Relaxed structures from a DFT study of the midpoint of the slip by 1/2[1-11] on (110) in a random bcc Mo0.833Re0.167 alloy

They can include metastable forms and reference structures, such as a clean host or a free molecule. Learned potentials proposed many of the starting structures, and made any amorphous part.

The alloy (Mo60Re12), relaxed in r2SCAN with the slip held at 50% of its length:
72
Lattice="7.2534 -5.1289 0 1.8133 10.2578 0 0.4533 -1.2822 13.4794" pbc="T T T"
Mo 5.44 -3.854 1.104
Mo 1.814 -1.267 1.104
Mo 4.547 -1.274 1.1
Mo 7.252 -1.288 1.12
Mo 0.91 1.275 1.102
Re 3.631 1.277 1.103
Mo 6.34 1.299 1.125
Mo 2.719 3.833 1.128
Mo 5.438 3.84 1.117
Re 8.158 3.847 1.107
Mo 1.815 6.423 1.132
Mo 4.533 6.41 1.122
Mo 7.244 -5.137 3.326
Mo 3.633 -2.557 3.314
Mo 6.339 -2.571 3.325
Mo 2.729 0.009 3.318
Re 5.435 0.002 3.318
Mo 8.16 0.008 3.333
Mo 1.815 2.558 3.325
Re 4.534 2.566 3.327
Mo 7.238 2.561 3.349
Mo 3.638 5.128 3.338
Mo 6.351 5.108 3.332
Mo 2.72 7.714 3.329
Mo 7.231 -1.285 5.545
Mo 3.643 1.286 5.547
Mo 6.345 1.295 5.547
Mo 2.727 3.839 5.537
Mo 4.539 6.417 5.548
Mo 5.432 -3.861 5.562
Mo 1.814 -1.273 5.562
Mo 4.538 -1.27 5.561
Mo 0.905 1.276 5.561
Re 8.163 3.845 5.556
Re 5.431 3.853 5.573
Mo 1.816 6.404 5.55
Mo 8.163 -0.002 7.75
Mo 7.246 -5.126 7.793
Mo 3.623 -2.568 7.777
Mo 6.35 -2.567 7.775
Mo 2.715 0 7.789
Re 5.434 -0.001 7.77
Mo 1.822 2.566 7.757
Mo 4.531 2.557 7.759
Mo 7.248 2.568 7.755
Re 3.639 5.129 7.756
Mo 6.352 5.125 7.778
Mo 2.709 7.707 7.761
Mo 1.808 6.395 9.935
Mo 5.445 -3.837 10.024
Re 1.796 -1.302 9.981
Mo 4.536 -1.28 9.964
Mo 7.27 -1.293 9.974
Re 0.921 1.294 9.963
Mo 3.617 1.264 9.988
Mo 6.357 1.299 9.964
Mo 2.721 3.825 9.969
Mo 5.431 3.836 9.967
Mo 8.178 3.866 10.018
Mo 4.507 6.443 9.975
Mo 3.168 -1.304 12.344
Re 6.824 -3.836 12.375
Mo 5.909 -1.297 12.38
Mo 2.259 1.245 12.386
Mo 4.999 1.307 12.383
Mo 7.72 1.286 12.377
Mo 4.063 3.843 12.382
Mo 6.811 3.845 12.388
Mo 1.353 3.853 12.413
Mo 3.154 6.429 12.379
Mo 5.885 6.387 12.394
Re 2.264 9.004 12.421

The alloy (Mo60Re12), relaxed in r2SCAN with the slip held at 50% of its length:
72
Lattice="7.2534 -5.1289 0 1.8134 10.2579 0 -1.36 0 13.4825" pbc="T T T"
Mo 6.805 -3.813 1.237
Mo 5.027 1.26 1.246
Mo 4.084 3.861 1.22
Mo 3.153 -1.288 1.285
Mo 5.906 -1.293 1.252
Mo 2.263 1.28 1.306
Re 7.727 1.28 1.306
Mo 6.791 3.845 1.277
Mo 1.39 3.854 1.332
Re 3.132 6.404 1.276
Mo 5.872 6.414 1.295
Mo 2.245 8.977 1.288
Mo 4.991 -2.564 3.473
Mo 1.347 0.005 3.489
Mo 4.099 0 3.489
Mo 6.804 0.002 3.486
Re 0.434 2.561 3.498
Mo 3.189 2.554 3.499
Mo 5.898 2.585 3.475
Mo 2.266 5.104 3.492
Mo 4.982 5.131 3.479
Re 7.712 5.141 3.481
Mo 1.355 7.698 3.481
Mo 4.066 7.683 3.482
Mo 6.793 -3.852 5.706
Mo 3.186 -1.268 5.696
Re 5.889 -1.289 5.699
Mo 2.267 1.284 5.699
Mo 5.003 1.289 5.704
Mo 7.699 1.273 5.699
Mo 1.348 3.84 5.712
Re 6.801 3.842 5.687
Mo 4.089 3.857 5.712
Mo 3.171 6.414 5.703
Mo 5.909 6.412 5.686
Mo 2.256 8.976 5.696
Mo 4.994 -2.553 7.925
Mo 1.356 -0.013 7.922
Re 4.086 0.001 7.909
Re 6.808 0.006 7.916
Mo 5.897 2.546 7.947
Mo 0.443 2.564 7.918
Mo 3.171 2.566 7.929
Mo 2.26 5.142 7.946
Mo 5.005 5.126 7.923
Mo 7.699 5.113 7.931
Mo 1.341 7.693 7.931
Mo 4.093 7.698 7.911
Mo 3.175 -1.271 10.131
Mo 5.89 -1.268 10.13
Mo -0.453 1.281 10.135
Mo 2.26 1.278 10.123
Mo 5.004 1.282 10.135
Mo 4.087 3.849 10.14
Mo 1.341 3.856 10.139
Mo 3.175 6.414 10.135
Mo 5.902 6.409 10.142
Mo 2.262 8.955 10.139
Re 6.807 3.844 10.161
Re 0.453 6.408 10.178
Re 4.986 -2.571 12.3
Mo 4.061 -0.013 12.324
Mo 3.159 2.578 12.319
Re 2.282 5.146 12.318
Mo 7.73 5.135 12.346
Mo 1.356 0.01 12.357
Mo 6.778 -0.01 12.383
Mo 5.88 2.546 12.371
Mo 0.429 2.59 12.37
Mo 4.987 5.127 12.356
Mo 1.376 7.679 12.378
Mo 4.109 7.681 12.356

The alloy (Mo60Re12), relaxed in r2SCAN with the slip held at 50% of its length:
72
Lattice="7.2534 -5.1289 0 1.8134 10.2579 0 0.4533 -1.2822 13.4885" pbc="T T T"
Re 1.791 6.365 0.984
Re 4.536 6.434 1.014
Mo 5.445 -3.866 1.071
Mo 4.532 -1.291 1.08
Mo 7.253 -1.258 1.102
Mo 3.59 1.255 1.148
Mo 6.339 1.311 1.081
Mo 0.933 1.354 1.105
Mo 2.74 3.897 1.077
Mo 5.431 3.853 1.076
Mo 3.615 8.879 1.13
Mo 8.19 3.848 1.155
Mo 7.752 1.315 3.445
Mo 3.171 6.435 3.376
Mo 6.794 -3.87 3.469
Mo 5.917 -1.284 3.513
Mo 3.174 -1.243 3.502
Mo 4.994 1.275 3.516
Mo 1.369 3.823 3.516
Mo 4.055 3.8 3.509
Mo 6.789 3.84 3.51
Mo 5.859 6.396 3.459
Re 2.247 1.262 3.575
Re 2.273 9.026 3.585
Mo 5 -2.558 5.697
Re 7.703 -2.57 5.716
Mo 1.354 0 5.73
Mo 4.086 -0.007 5.727
Mo 6.817 0.01 5.707
Mo 3.171 2.556 5.724
Mo 5.914 2.563 5.723
Re 8.626 2.55 5.68
Mo 2.251 5.132 5.7
Mo 4.969 5.142 5.69
Mo 7.704 5.145 5.711
Mo 4.069 7.687 5.693
Mo 6.811 -3.838 7.931
Mo 3.166 -1.295 7.924
Re 5.896 -1.287 7.906
Mo 2.26 1.283 7.929
Mo 4.995 1.28 7.926
Mo 6.818 3.848 7.911
Re 1.368 3.854 7.904
Mo 4.079 3.865 7.931
Mo 3.156 6.41 7.917
Mo 5.901 6.419 7.912
Mo 2.247 8.959 7.929
Mo 7.707 1.26 7.956
Mo 5.001 -2.552 10.146
Mo 7.697 -2.558 10.137
Mo 4.08 -0.013 10.144
Mo 6.817 0.005 10.146
Mo 3.156 2.562 10.122
Mo 4.993 5.135 10.14
Mo 4.071 7.686 10.146
Mo 1.354 -0.002 10.162
Mo 5.885 2.569 10.16
Re 8.619 2.572 10.158
Re 2.276 5.119 10.168
Mo 7.712 5.127 10.158
Mo 1.345 3.833 12.346
Re 4.076 3.852 12.346
Re 6.802 -3.846 12.366
Mo 3.167 -1.285 12.379
Mo 5.88 -1.285 12.375
Mo 2.27 1.292 12.369
Mo 4.985 1.291 12.351
Mo 7.711 1.28 12.359
Mo 6.82 3.845 12.363
Mo 3.159 6.416 12.361
Mo 5.891 6.404 12.354
Mo 2.283 8.972 12.389

The alloy (Mo60Re12), relaxed in r2SCAN with the slip held at 50% of its length:
72
Lattice="7.2534 -5.1289 0 1.8134 10.2579 0 -0.4533 1.2822 13.4826" pbc="T T T"
Mo 4.528 -1.289 1.102
Mo 7.253 -1.275 1.111
Mo 0.915 1.293 1.098
Mo 3.623 1.276 1.096
Mo 6.354 1.268 1.12
Mo 2.724 3.859 1.108
Mo 5.428 3.859 1.077
Mo 8.153 3.861 1.098
Re 1.821 6.399 1.093
Re 4.536 6.407 1.109
Mo 7.258 6.409 1.105
Mo 3.615 8.972 1.101
Mo 7.281 2.574 3.248
Mo 6.349 -2.594 3.283
Mo 2.714 0.035 3.308
Re 1.801 2.558 3.269
Mo 4.548 2.58 3.319
Mo 3.601 5.109 3.298
Mo 2.718 7.714 3.299
Mo 5.429 7.7 3.305
Re 1.804 10.233 3.299
Mo 5.457 0.012 3.353
Mo 0.91 5.087 3.388
Mo 6.342 5.152 3.353
Mo 4.995 -2.585 5.706
Mo 1.336 -0.042 5.681
Mo 4.1 0 5.733
Mo 3.167 2.525 5.693
Mo 0.466 2.618 5.681
Mo 5.918 2.583 5.703
Mo 4.984 5.1 5.725
Re 7.718 5.167 5.738
Mo 1.337 7.686 5.704
Mo 4.082 7.702 5.733
Re 6.79 -0.013 5.796
Mo 2.264 5.167 5.757
Mo 6.794 -3.86 7.921
Mo 3.182 -1.271 7.922
Mo 5.904 -1.283 7.939
Mo 2.255 1.277 7.919
Re 4.986 1.29 7.922
Re 7.709 1.294 7.924
Mo 1.36 3.834 7.923
Mo 4.089 3.841 7.932
Mo 6.801 3.83 7.939
Mo 3.168 6.422 7.941
Mo 5.909 6.41 7.941
Mo 2.248 8.975 7.932
Mo 1.354 -0.011 10.136
Mo 4.095 0.005 10.146
Mo 6.796 0.009 10.127
Mo 3.172 2.55 10.128
Mo 2.256 5.13 10.131
Mo 4.984 5.129 10.149
Mo 4.08 7.698 10.142
Mo 4.988 -2.563 10.152
Mo 0.448 2.568 10.153
Mo 5.908 2.568 10.151
Re 7.713 5.132 10.155
Re 1.361 7.693 10.163
Mo 6.802 -3.844 12.362
Mo 3.163 -1.292 12.379
Re 5.895 -1.282 12.382
Mo 2.266 1.279 12.368
Mo 4.983 1.271 12.37
Mo 7.704 1.271 12.374
Mo 6.806 3.835 12.373
Mo 1.362 3.861 12.355
Mo 4.085 3.857 12.369
Re 3.163 6.421 12.354
Mo 5.9 6.423 12.369
Mo 2.26 8.968 12.379

The alloy (Mo60Re12), relaxed in r2SCAN with the slip held at 50% of its length:
72
Lattice="7.2534 -5.1289 0 1.8134 10.2579 0 1.36 0 13.4825" pbc="T T T"
Mo 4.53 -1.295 1.114
Mo 7.267 -1.28 1.122
Mo 0.91 1.303 1.104
Mo 3.612 1.282 1.12
Mo 6.342 1.271 1.111
Mo 5.432 3.849 1.096
Mo 8.163 3.848 1.106
Mo 2.724 3.862 1.109
Re 1.819 6.407 1.101
Re 4.534 6.408 1.115
Mo 7.262 6.412 1.103
Mo 3.615 8.973 1.115
Mo 6.347 -2.563 3.326
Mo 2.712 -0.004 3.322
Mo 5.449 0.012 3.325
Mo 8.162 0.007 3.349
Re 1.801 2.561 3.334
Mo 4.53 2.568 3.33
Mo 7.275 2.572 3.306
Mo 3.606 5.112 3.33
Mo 6.345 5.128 3.309
Re 9.072 5.138 3.311
Mo 2.725 7.684 3.317
Mo 5.438 7.687 3.324
Mo 4.544 -1.267 5.543
Re 7.263 -1.286 5.488
Mo 0.885 1.268 5.528
Mo 3.6 1.286 5.509
Re 8.156 3.833 5.478
Mo 5.469 3.86 5.539
Mo 4.558 6.431 5.527
Mo 7.281 6.414 5.511
Mo 3.593 8.969 5.543
Mo 6.348 1.284 5.569
Mo 2.728 3.856 5.584
Mo 1.799 6.39 5.572
Mo 4.981 -2.581 7.95
Mo 7.731 -2.544 7.896
Mo 4.118 -0.011 7.938
Re 6.808 -0.015 7.917
Mo 3.172 2.557 7.932
Mo 8.617 2.577 7.935
Mo 4.938 5.134 7.943
Mo 7.71 5.113 7.897
Mo 1.384 -0.006 7.957
Mo 5.888 2.567 7.973
Re 2.237 5.148 8.007
Mo 4.074 7.691 7.965
Mo 6.804 -3.841 10.148
Mo 5.916 -1.28 10.143
Mo 8.61 -1.282 10.141
Mo 4.994 1.268 10.147
Mo 3.171 -1.296 10.162
Mo 2.258 1.279 10.151
Mo 7.711 1.292 10.157
Mo 4.066 3.85 10.155
Re 9.513 3.849 10.16
Mo 6.799 3.859 10.153
Re 3.17 6.415 10.154
Mo 5.902 6.409 10.154
Mo 4.98 -2.576 12.375
Re 7.702 -2.567 12.368
Mo 1.365 0.007 12.36
Mo 4.08 -0.001 12.367
Mo 6.798 -0.012 12.374
Mo 3.176 2.577 12.356
Mo 5.897 2.575 12.358
Mo 8.625 2.557 12.363
Mo 2.257 5.122 12.369
Re 4.975 5.138 12.353
Mo 7.71 5.136 12.37
Mo 4.077 7.685 12.378

The alloy (Mo60Re12), relaxed in r2SCAN with the slip held at 50% of its length:
72
Lattice="7.2534 -5.1289 0 1.8134 10.2579 0 -1.36 0 13.4821" pbc="T T T"
Mo 5.448 -3.845 1.108
Mo 1.803 -1.281 1.118
Mo 4.533 -1.297 1.102
Mo 7.261 -1.278 1.121
Mo 0.908 1.306 1.101
Mo 3.616 1.284 1.115
Mo 6.34 1.27 1.104
Mo 8.165 3.848 1.103
Mo 2.725 3.854 1.104
Mo 5.431 3.852 1.088
Re 1.82 6.402 1.084
Re 4.532 6.409 1.119
Mo 3.62 -2.581 3.326
Mo 6.347 -2.565 3.328
Re 0.004 0.009 3.336
Mo 2.717 -0.003 3.321
Mo 5.451 0.009 3.337
Re 1.799 2.564 3.349
Mo 4.534 2.57 3.343
Mo 7.272 2.578 3.307
Mo 0.911 5.136 3.34
Mo 3.606 5.114 3.33
Mo 6.35 5.124 3.33
Mo 2.718 7.692 3.33
Mo 5.458 -3.841 5.539
Mo 1.813 -1.29 5.535
Mo 4.542 -1.279 5.534
Re 7.259 -1.285 5.546
Mo 0.905 1.266 5.548
Mo 3.617 1.289 5.526
Re 8.151 3.845 5.544
Mo 4.538 6.402 5.54
Mo 6.368 1.297 5.558
Mo 2.703 3.846 5.561
Mo 5.458 3.855 5.558
Mo 1.787 6.415 5.561
Re 5.443 -0.013 7.649
Mo 0.026 -0.008 7.743
Mo 1.795 2.556 7.732
Mo 4.525 2.559 7.736
Mo 2.702 7.696 7.709
Mo 3.642 -2.565 7.752
Mo 6.356 -2.552 7.759
Mo 2.76 -0.014 7.772
Re 0.918 5.147 7.785
Mo 3.594 5.146 7.782
Mo 6.361 5.133 7.777
Mo 7.217 2.545 7.871
Mo 5.916 -1.263 10.118
Mo 5.013 1.275 10.096
Mo 1.372 3.858 10.108
Mo 2.231 8.967 10.132
Mo 3.157 -1.281 10.192
Mo -0.48 1.278 10.181
Mo 2.254 1.268 10.168
Mo 4.111 3.846 10.182
Re 6.812 3.847 10.229
Re 0.449 6.405 10.234
Mo 3.187 6.421 10.166
Mo 5.88 6.414 10.166
Re 4.987 -2.557 12.371
Mo 1.349 -0.002 12.384
Mo 4.084 -0.011 12.373
Mo 6.794 -0.016 12.36
Mo 0.453 2.585 12.367
Mo 3.179 2.568 12.354
Mo 5.903 2.551 12.38
Re 2.26 5.126 12.359
Mo 4.989 5.144 12.392
Mo 7.708 5.141 12.375
Mo 1.364 7.681 12.384
Mo 4.065 7.687 12.38

The alloy (Mo60Re12), relaxed in r2SCAN with the slip held at 50% of its length:
72
Lattice="7.2534 -5.1289 0 1.8134 10.2579 0 0.4533 -1.2822 13.4857" pbc="T T T"
Mo 5.444 -3.848 1.108
Mo 1.786 -1.282 1.107
Mo 4.519 -1.289 1.13
Mo 7.27 -1.279 1.136
Mo 0.915 1.295 1.118
Mo 3.616 1.283 1.127
Mo 6.341 1.276 1.1
Mo 2.729 3.848 1.12
Mo 5.445 3.847 1.107
Mo 8.167 3.851 1.084
Re 1.816 6.412 1.098
Re 4.534 6.41 1.115
Re 7.248 -5.125 3.319
Mo 3.618 -2.569 3.329
Mo 6.346 -2.564 3.328
Mo 2.716 -0.001 3.327
Mo 5.455 0.007 3.339
Mo 8.17 0.006 3.334
Mo 4.532 2.564 3.332
Mo 7.275 2.577 3.3
Mo 3.608 5.114 3.323
Mo 6.346 5.126 3.323
Mo 2.725 7.696 3.315
Re 1.797 2.555 3.356
Mo 5.454 -3.844 5.548
Mo 1.801 -1.281 5.547
Mo 4.543 -1.277 5.55
Mo 0.905 1.28 5.548
Re 8.168 3.848 5.541
Mo 1.802 6.402 5.546
Re 7.246 -1.29 5.559
Mo 3.629 1.283 5.559
Mo 6.362 1.288 5.552
Mo 2.708 3.845 5.576
Mo 5.449 3.856 5.553
Mo 4.531 6.411 5.556
Re 5.448 -0.003 7.745
Mo 2.709 7.687 7.745
Mo 7.236 -5.136 7.782
Mo 3.649 -2.563 7.762
Mo 6.366 -2.565 7.776
Mo 2.712 -0.006 7.763
Re 8.162 0.006 7.781
Mo 1.804 2.567 7.768
Mo 4.527 2.573 7.778
Mo 7.236 2.556 7.761
Mo 3.632 5.131 7.784
Mo 6.366 5.128 7.764
Mo 3.617 1.255 9.936
Re 8.155 3.806 9.914
Mo 4.548 6.432 9.946
Mo 5.467 -3.865 10.047
Mo 1.812 -1.296 9.96
Mo 4.554 -1.286 9.974
Mo 7.26 -1.252 9.95
Mo 0.899 1.252 10.022
Mo 6.35 1.301 9.96
Mo 5.418 3.833 10.039
Mo 2.693 3.892 10.026
Re 1.822 6.447 9.952
Mo 2.25 9.007 12.33
Mo 3.166 -1.277 12.395
Mo 5.882 -1.313 12.386
Mo 2.282 1.296 12.387
Mo 5.005 1.311 12.351
Mo 7.723 1.263 12.368
Mo 1.348 3.792 12.399
Mo 6.816 3.902 12.368
Mo 3.16 6.368 12.351
Mo 5.871 6.409 12.405
Re 6.804 -3.821 12.474
Re 4.082 3.832 12.451
